Relaxed structures from a DFT study of CO adsorbed on Ru/Si-terminated CsCl-type RuSi(110)

They can include metastable forms and reference structures, such as a clean host or a free molecule. Learned potentials proposed many of the starting structures, and made any amorphous part.

A slab (CORu32Si32), relaxed in rev-vdW-DF2 with the first 32 atoms held:
66
Lattice="10.1525 0 0 -3.3842 9.5719 0 0 0 22.5" pbc="T T F"
Ru 0.846 1.196 6
Si 3.384 1.196 6
Ru 5.922 1.196 6
Si 8.46 1.196 6
Si 0 3.59 6
Ru 2.538 3.59 6
Si 5.076 3.59 6
Ru 7.614 3.59 6
Ru -0.846 5.982 6
Si 1.692 5.982 6
Ru 4.23 5.982 6
Si 6.768 5.982 6
Si -1.692 8.375 6
Ru 0.846 8.375 6
Si 3.384 8.375 6
Ru 5.922 8.375 6
Si 0 0 8.072
Ru 2.538 0 8.072
Si 5.076 0 8.072
Ru 7.614 0 8.072
Ru -0.846 2.393 8.072
Si 1.692 2.393 8.072
Ru 4.23 2.393 8.072
Si 6.768 2.393 8.072
Si -1.692 4.786 8.072
Ru 0.846 4.786 8.072
Si 3.384 4.786 8.072
Ru 5.922 4.786 8.072
Ru -2.538 7.179 8.072
Si 0 7.179 8.072
Ru 2.538 7.179 8.072
Si 5.076 7.179 8.072
Ru 0.838 1.195 10.094
Ru 5.924 1.195 10.081
Ru 2.537 3.59 10.081
Ru 7.623 3.59 10.094
Ru -0.901 6.021 10.14
Ru 4.229 5.99 10.094
Ru 5.978 8.336 10.14
Ru 0.848 8.367 10.094
Si 3.387 1.2 10.174
Si 8.459 1.2 10.183
Si 0.002 3.585 10.183
Si 5.074 3.586 10.174
Si 1.697 5.982 10.183
Si 6.748 5.954 10.174
Si -1.672 8.404 10.173
Si 3.38 8.376 10.183
Ru 2.547 0.013 12.12
Ru 7.614 0.001 12.113
Ru -0.846 2.393 12.137
Ru 4.23 2.393 12.113
Ru 0.847 4.785 12.113
Ru 5.913 4.773 12.12
Ru 2.539 7.179 12.137
Si -0.006 0.02 12.244
Si 8.467 4.765 12.242
Si 0.022 7.18 12.242
Si 5.056 7.178 12.244
Si 5.089 0.01 12.287
Si 1.697 2.408 12.287
Si 6.763 2.377 12.287
Si 3.371 4.776 12.287
Ru -2.538 7.178 12.343
C -2.528 7.167 14.234
O -2.52 7.159 15.389

A slab (CORu32Si32), relaxed in rev-vdW-DF2 with the first 32 atoms held:
66
Lattice="10.1525 0 0 -3.3842 9.5719 0 0 0 22.5" pbc="T T F"
Ru 0.846 1.196 6
Si 3.384 1.196 6
Ru 5.922 1.196 6
Si 8.46 1.196 6
Si 0 3.59 6
Ru 2.538 3.59 6
Si 5.076 3.59 6
Ru 7.614 3.59 6
Ru -0.846 5.982 6
Si 1.692 5.982 6
Ru 4.23 5.982 6
Si 6.768 5.982 6
Si -1.692 8.375 6
Ru 0.846 8.375 6
Si 3.384 8.375 6
Ru 5.922 8.375 6
Si 0 0 8.072
Ru 2.538 0 8.072
Si 5.076 0 8.072
Ru 7.614 0 8.072
Ru -0.846 2.393 8.072
Si 1.692 2.393 8.072
Ru 4.23 2.393 8.072
Si 6.768 2.393 8.072
Si -1.692 4.786 8.072
Ru 0.846 4.786 8.072
Si 3.384 4.786 8.072
Ru 5.922 4.786 8.072
Ru -2.538 7.179 8.072
Si 0 7.179 8.072
Ru 2.538 7.179 8.072
Si 5.076 7.179 8.072
Ru 0.844 1.204 10.094
Ru 5.867 1.236 10.14
Ru 2.593 3.55 10.14
Ru 7.616 3.581 10.094
Ru -0.845 5.981 10.081
Ru 4.222 5.981 10.094
Ru 0.854 8.376 10.094
Ru 5.921 8.376 10.081
Si 3.364 1.168 10.173
Si 8.465 1.196 10.183
Si -0.004 3.59 10.183
Si 5.096 3.618 10.173
Si 1.69 5.986 10.183
Si 6.771 5.986 10.174
Si -1.695 8.372 10.174
Si 3.386 8.371 10.183
Ru 7.615 -0.001 12.113
Ru -0.846 2.393 12.137
Ru 0.845 4.787 12.113
Ru 5.932 4.799 12.12
Ru -2.538 7.179 12.113
Ru 2.538 7.179 12.137
Ru -0.855 9.559 12.12
Si 1.671 2.392 12.243
Si 6.79 2.394 12.243
Si 3.378 4.806 12.243
Si 1.698 9.551 12.243
Ru 4.23 2.393 12.343
Si -1.679 4.796 12.287
Si -0.005 7.163 12.287
Si 5.082 7.194 12.287
Si 6.756 9.562 12.287
C 4.231 2.392 14.234
O 4.231 2.392 15.389
